Relaxed crystal structures

V3MnN (Pm-3m), relaxed in r2SCAN:
{"group": "Pm-3m", "cell": {"a": 3.936}, "sites": [["V", "3c", 0, 0.5, 0.5], ["Mn", "1a", 0, 0, 0], ["N", "1b", 0.5, 0.5, 0.5]]}
